Relaxed structures from a DFT study of a free-standing (111) film of 5 cation layers cut from polar orthorhombic (Pca21) HfO2; polar axis c, with 1 × (F⁻ added on the positive face and H⁺ added on the negative face) per 45 Å² cell

They can include metastable forms, forms that only their symmetry keeps from distorting, and reference structures, such as a clean host or a free molecule. Many lattices were held, and may come from another functional. Learned potentials proposed many of the starting structures, and made any amorphous part.

A film (1 F, 1 H, 20 Hf and 40 O atoms), relaxed in r2SCAN+rVV10:
62
Lattice="7.1084 0 0 3.5377 6.319 0 0 0 29.4" pbc="T T F"
F 6.18 4.527 7.005
O 0.879 0.178 7.696
O 8.722 5.743 7.714
O 3.617 2.555 7.873
Hf 3.467 4.901 8.416
Hf 5.177 1.331 8.619
Hf 1.816 1.668 8.596
O 6.891 2.493 8.572
Hf 7.153 4.606 8.681
O 3.348 0.292 9.261
O 9.001 3.711 9.389
O 5.092 4.53 9.571
O 6.346 0.006 9.863
O 4.623 2.024 10.544
O 1.578 1.406 10.619
O 7.206 4.613 10.933
Hf 3.457 0.448 11.38
Hf 8.771 3.347 11.549
Hf 5.338 3.698 11.462
Hf 7.124 0.24 11.691
O 3.347 4.453 11.742
O 6.917 2.29 12.176
O 5.428 5.735 12.349
O 5.13 0.18 12.489
O 2.829 1.991 12.723
O 8.153 4.036 13.5
O 5.127 3.406 13.567
O 7.202 0.29 13.909
Hf 6.984 2.456 14.306
Hf 8.875 5.692 14.426
Hf 5.201 5.324 14.494
O 3.349 0.132 14.647
Hf 3.555 2.238 14.602
O 3.338 4.283 15.121
O 5.412 1.425 15.286
O 1.564 2.159 15.403
O 6.391 4.004 15.662
O 4.605 6.003 16.446
O 8.684 5.43 16.528
O 3.623 2.293 16.834
Hf 3.413 4.456 17.232
Hf 1.773 1.35 17.354
Hf 5.184 1.036 17.484
Hf 7.105 4.261 17.528
O 6.893 2.131 17.576
O 6.869 6.275 18.073
O 8.946 3.428 18.205
O 5.119 4.101 18.31
O 9.967 6.001 18.625
O 1.573 1.142 19.44
O 4.55 1.707 19.402
O 7.18 4.331 19.773
Hf 5.278 3.454 20.23
Hf 3.409 0.101 20.272
Hf 8.663 2.969 20.284
Hf 10.488 6.293 20.52
O 3.268 4.033 20.58
O 6.81 2.119 20.993
O 5.239 5.431 21.044
O 8.643 6.099 21.269
O 2.657 1.635 21.627
H 3.154 1.923 22.395

A film (1 F, 1 H, 20 Hf and 40 O atoms), relaxed in r2SCAN+rVV10:
62
Lattice="7.1084 0 0 3.5377 6.319 0 0 0 29.2" pbc="T T F"
F 8.299 3.307 6.98
O 0.957 0.113 7.489
O 8.702 5.788 7.573
O 3.652 2.604 7.755
Hf 1.752 1.745 8.32
Hf 3.433 4.907 8.274
Hf 5.102 1.347 8.515
O 6.773 2.508 8.614
Hf 7.28 4.549 8.607
O 3.326 0.268 9.079
O 9.044 3.745 9.348
O 5.129 4.507 9.331
O 9.891 6.317 9.7
O 1.563 1.42 10.417
O 4.55 2.035 10.424
O 7.215 4.622 10.749
Hf 3.417 0.451 11.198
Hf 5.331 3.705 11.272
Hf 8.783 3.326 11.421
Hf 7.12 0.256 11.521
O 3.358 4.458 11.589
O 6.898 2.3 12.003
O 5.42 5.727 12.171
O 5.111 0.179 12.311
O 2.785 1.974 12.577
O 8.125 4.042 13.34
O 5.11 3.399 13.388
O 7.193 0.298 13.734
Hf 6.964 2.457 14.138
Hf 8.859 5.702 14.247
Hf 5.184 5.319 14.32
Hf 3.541 2.237 14.441
O 3.33 0.13 14.482
O 3.321 4.285 14.943
O 5.397 1.421 15.118
O 1.545 2.167 15.24
O 6.359 3.999 15.495
O 4.583 6.004 16.271
O 8.665 5.426 16.354
O 3.607 2.293 16.662
Hf 3.394 4.456 17.058
Hf 1.753 1.349 17.183
Hf 5.166 1.031 17.314
O 6.873 2.13 17.408
Hf 7.087 4.259 17.356
O 6.85 6.273 17.9
O 8.929 3.425 18.034
O 5.099 4.103 18.139
O 9.948 5.997 18.453
O 4.529 1.706 19.229
O 1.554 1.139 19.268
O 7.161 4.33 19.599
Hf 3.391 0.099 20.1
Hf 8.644 2.967 20.111
Hf 5.258 3.453 20.057
Hf 10.47 6.291 20.348
O 3.249 4.032 20.412
O 6.791 2.117 20.819
O 5.221 5.429 20.873
O 8.624 6.098 21.096
O 2.638 1.633 21.454
H 3.137 1.923 22.22
